Relaxed structures: P63/mmc CuAlO2(10-10) on P-4m2 AlGaAs2(001) [zincblende (100)]

2 cells of CuAlO2(10-10) on 4 of AlGaAs2(001), with [1-210] along [110]; the film is strained by +0.1% and −0.3% in the plane and +0.1% along its normal. The learned potential PET-MAD placed the film on the substrate, for up to three pairs of terminations. DFT then relaxed up to 6 Å on each side of the interface, with the rest of the substrate held and the rest of the film rigid, and the same atoms of each slab alone.

The interface (48 Al, 32 As, 32 Cu, 16 Ga and 64 O atoms), relaxed in r2SCAN+rVV10:
192
Lattice="3.9959 3.9959 0 -7.9918 7.9918 0 0 0 56" pbc="T T F"
Ga 0 0 7.304
Ga -3.996 3.996 7.304
As -0.003 2.283 7.353
As 0 5.709 7.356
As -3.998 6.279 7.353
As -3.996 9.705 7.356
Al -1.999 5.991 8.848
Al 1.997 5.99 8.85
Al -5.995 9.987 8.848
Al -1.999 9.986 8.85
As -2.003 3.994 10.286
As 2.004 3.992 10.285
As -5.999 7.989 10.286
As -1.992 7.988 10.285
Ga 0 0 11.699
Ga -3.996 3.996 11.699
Ga 0 3.996 11.699
Ga -3.996 7.992 11.699
As 0 1.998 13.12
As -3.996 5.994 13.12
As 0 5.994 13.12
As -3.996 9.99 13.12
Al -1.998 1.998 14.535
Al 1.998 1.998 14.535
Al -5.994 5.994 14.535
Al -1.998 5.994 14.535
As -1.998 3.996 15.95
As 1.998 3.996 15.95
As -5.994 7.992 15.95
As -1.998 7.992 15.95
Ga 0 0 17.371
Ga -3.996 3.996 17.371
Ga 0 3.996 17.371
Ga -3.996 7.992 17.371
As 0 1.998 18.792
As -3.996 5.994 18.792
As 0 5.994 18.792
As -3.996 9.99 18.792
Al -1.998 1.998 20.207
Al 1.998 1.998 20.207
Al -5.994 5.994 20.207
Al -1.998 5.994 20.207
As -1.998 3.996 21.622
As 1.998 3.996 21.622
As -5.994 7.992 21.622
As -1.998 7.992 21.622
Ga 0.008 3.933 23.028
Ga -3.996 3.997 23.015
Ga -4.004 8.057 23.028
Ga 0 0.001 23.085
As 0.066 5.95 24.363
As -4.061 6.041 24.364
As 0.03 1.988 24.547
As -4.026 10.002 24.548
Al -1.997 5.996 25.611
Al 1.976 5.947 25.908
Al -5.971 6.046 25.908
Al 1.998 2 26.066
As -2.354 4.105 27.108
As -1.641 7.888 27.109
As 2.159 4.045 27.569
As -6.155 7.948 27.57
Ga -0.157 4.274 27.831
Ga -3.839 7.721 27.831
Cu -3.995 4.003 28.922
Cu -1.994 6.005 29.612
O -0.603 4.648 29.769
O -3.389 7.357 29.771
O -2.67 2.678 29.878
O -5.318 5.33 29.879
Al -1.151 3.118 30.686
Al 0.952 5.122 30.661
Al -4.944 6.883 30.663
Al -2.841 8.888 30.687
O -1.303 1.336 31.435
O 0.67 3.332 31.384
O -4.662 8.675 31.384
O -2.69 10.67 31.435
Cu 0.002 0.009 31.508
Cu 2 2.007 31.466
O -1.684 3.714 32.337
O 0.316 5.682 32.322
O -4.308 6.324 32.323
O -2.308 8.291 32.338
Cu -2.988 5.029 32.362
Cu -1.004 6.976 32.361
Al -1.983 1.997 33.114
Al 0.021 3.993 33.104
Al -6.005 6.013 33.115
Al -4.014 8.014 33.105
Cu 1 1.01 33.911
O -0.309 2.324 33.921
Cu 2.999 3.004 33.911
O 1.689 4.316 33.922
O -5.682 7.69 33.923
O -3.683 9.682 33.922
O -2.674 2.686 34.749
Cu -3.994 4.005 34.751
O -0.675 4.685 34.751
O -5.315 5.324 34.75
Cu -1.996 6.003 34.756
O -3.318 7.322 34.752
Al -0.998 3.006 35.567
Al 1 5.004 35.567
Al -4.994 7.002 35.569
Al -2.996 9 35.569
Cu 0.003 0.011 36.387
O -1.315 1.32 36.387
Cu 2.001 2.009 36.387
O 0.683 3.318 36.387
O -6.673 6.692 36.387
O -4.675 8.69 36.387
O -1.678 3.694 37.204
Cu -2.994 5.006 37.205
O 0.32 5.692 37.204
O -4.312 6.315 37.206
Cu -0.996 7.004 37.205
O -2.314 8.313 37.206
Al -1.997 2.007 38.023
Al 0.001 4.005 38.023
Al -5.993 6.003 38.024
Al -3.995 8.001 38.024
Cu 1.002 1.01 38.842
O -0.316 2.319 38.843
Cu 3 3.008 38.842
O 1.681 4.317 38.843
O -5.674 7.691 38.842
O -3.676 9.689 38.842
O -2.677 2.695 39.66
Cu -3.993 4.007 39.661
O -0.679 4.693 39.66
O -5.311 5.316 39.661
Cu -1.995 6.005 39.661
O -3.313 7.314 39.661
Al -0.998 3.006 40.478
Al 1 5.004 40.478
Al -4.994 7.002 40.48
Al -2.996 9 40.48
Cu 0.003 0.011 41.298
O -1.315 1.32 41.298
Cu 2.001 2.009 41.298
O 0.683 3.318 41.298
O -6.673 6.692 41.298
O -4.675 8.69 41.298
O -1.678 3.694 42.115
Cu -2.994 5.006 42.117
O 0.32 5.692 42.115
O -4.312 6.315 42.117
Cu -0.996 7.004 42.117
O -2.314 8.313 42.117
Al -1.997 2.007 42.934
Al 0.001 4.005 42.934
Al -5.993 6.003 42.935
Al -3.995 8.001 42.935
Cu 1.002 1.01 43.754
O -0.321 2.329 43.752
Cu 3 3.008 43.754
O 1.677 4.327 43.752
O -5.67 7.679 43.751
O -3.672 9.677 43.751
O -2.687 2.699 44.583
Cu -3.993 4.008 44.595
O -0.689 4.697 44.583
O -5.301 5.312 44.585
Cu -1.995 6.006 44.595
O -3.303 7.31 44.585
Al -1.015 3.023 45.397
Al 0.983 5.021 45.397
Al -4.978 6.987 45.398
Al -2.98 8.984 45.398
Cu 0.002 0.011 46.16
O -1.313 1.322 46.156
Cu 2 2.009 46.16
O 0.685 3.32 46.156
O -6.678 6.688 46.157
O -4.68 8.686 46.157
Cu -2.996 5.005 47.032
Cu -0.998 7.003 47.032
O -1.67 3.679 47.133
O 0.328 5.677 47.133
O -4.323 6.329 47.136
O -2.325 8.327 47.136
Al -1.851 1.86 47.844
Al 0.147 3.858 47.844
Al -6.141 6.15 47.845
Al -4.143 8.148 47.845
Cu 1 1.01 48.692
O -0.317 2.323 48.663
Cu 2.998 3.008 48.692
O 1.681 4.321 48.663
O -5.679 7.686 48.665
O -3.681 9.684 48.665

The strained slab of P63/mmc CuAlO2(10-10) alone (32 Al, 32 Cu and 64 O atoms), relaxed in r2SCAN+rVV10:
128
Lattice="3.9959 3.9959 0 -7.9918 7.9918 0 0 0 32" pbc="T T F"
O -2.677 2.693 6.595
Cu -3.992 4.008 6.594
O -0.679 4.691 6.595
O -5.307 5.324 6.596
Cu -1.994 6.006 6.594
O -3.31 7.321 6.596
Al -1.144 3.158 7.417
Al 0.854 5.156 7.417
Al -4.842 6.856 7.418
Al -2.844 8.854 7.418
O -1.321 1.336 8.124
O 0.678 3.335 8.124
O -6.664 6.68 8.125
O -4.666 8.678 8.125
Cu 0.004 0.013 8.241
Cu 2.002 2.011 8.241
O -1.679 3.693 9.096
Cu -2.993 5.007 9.097
O 0.319 5.691 9.096
O -4.306 6.32 9.097
Cu -0.995 7.005 9.097
O -2.309 8.319 9.097
Al -1.976 1.992 9.854
Al 0.022 3.99 9.854
Al -6.008 6.024 9.855
Al -4.01 8.022 9.855
Cu 1.003 1.011 10.667
O -0.304 2.317 10.667
Cu 3.001 3.01 10.666
O 1.694 4.316 10.667
O -5.682 7.697 10.668
O -3.684 9.695 10.668
O -2.669 2.686 11.499
Cu -3.992 4.008 11.498
O -0.671 4.684 11.499
O -5.315 5.33 11.5
Cu -1.994 6.006 11.498
O -3.317 7.328 11.5
Al -0.995 3.009 12.318
Al 1.003 5.007 12.318
Al -4.991 7.005 12.319
Al -2.993 9.003 12.319
Cu 0.005 0.014 13.137
O -1.313 1.323 13.137
Cu 2.003 2.012 13.137
O 0.685 3.321 13.137
O -6.671 6.695 13.137
O -4.673 8.693 13.137
O -1.675 3.697 13.955
Cu -2.992 5.009 13.956
O 0.322 5.695 13.955
O -4.309 6.318 13.956
Cu -0.994 7.007 13.956
O -2.311 8.316 13.956
Al -1.994 2.01 14.773
Al 0.004 4.008 14.773
Al -5.99 6.006 14.774
Al -3.992 8.004 14.774
Cu 1.004 1.013 15.593
O -0.314 2.322 15.593
Cu 3.002 3.011 15.593
O 1.684 4.32 15.593
O -5.672 7.694 15.593
O -3.674 9.692 15.593
O -2.674 2.698 16.41
Cu -3.991 4.01 16.411
O -0.676 4.696 16.41
O -5.308 5.319 16.411
Cu -1.993 6.008 16.411
O -3.31 7.317 16.411
Al -0.995 3.009 17.229
Al 1.003 5.007 17.229
Al -4.991 7.005 17.23
Al -2.993 9.003 17.23
Cu 0.005 0.014 18.048
O -1.313 1.323 18.048
Cu 2.003 2.012 18.048
O 0.685 3.321 18.048
O -6.671 6.695 18.048
O -4.673 8.693 18.048
O -1.675 3.697 18.866
Cu -2.992 5.009 18.867
O 0.322 5.695 18.866
O -4.309 6.318 18.867
Cu -0.994 7.007 18.867
O -2.311 8.316 18.867
Al -1.994 2.01 19.684
Al 0.004 4.008 19.684
Al -5.99 6.006 19.686
Al -3.992 8.004 19.686
Cu 1.005 1.013 20.505
O -0.319 2.332 20.502
Cu 3.003 3.011 20.505
O 1.679 4.33 20.502
O -5.667 7.682 20.502
O -3.669 9.68 20.502
O -2.684 2.702 21.334
Cu -3.99 4.011 21.345
O -0.687 4.7 21.334
O -5.298 5.315 21.335
Cu -1.992 6.008 21.345
O -3.3 7.313 21.335
Al -1.012 3.025 22.147
Al 0.986 5.023 22.147
Al -4.976 6.989 22.148
Al -2.978 8.987 22.148
Cu 0.005 0.014 22.91
O -1.31 1.325 22.906
Cu 2.002 2.012 22.91
O 0.688 3.323 22.906
O -6.675 6.691 22.907
O -4.677 8.689 22.907
Cu -2.994 5.008 23.783
Cu -0.996 7.006 23.783
O -1.668 3.682 23.884
O 0.33 5.679 23.884
O -4.32 6.332 23.886
O -2.322 8.33 23.886
Al -1.849 1.863 24.594
Al 0.149 3.861 24.594
Al -6.138 6.153 24.595
Al -4.14 8.151 24.595
Cu 1.002 1.013 25.442
O -0.314 2.326 25.414
Cu 3 3.011 25.442
O 1.684 4.324 25.414
O -5.676 7.689 25.415
O -3.678 9.687 25.415
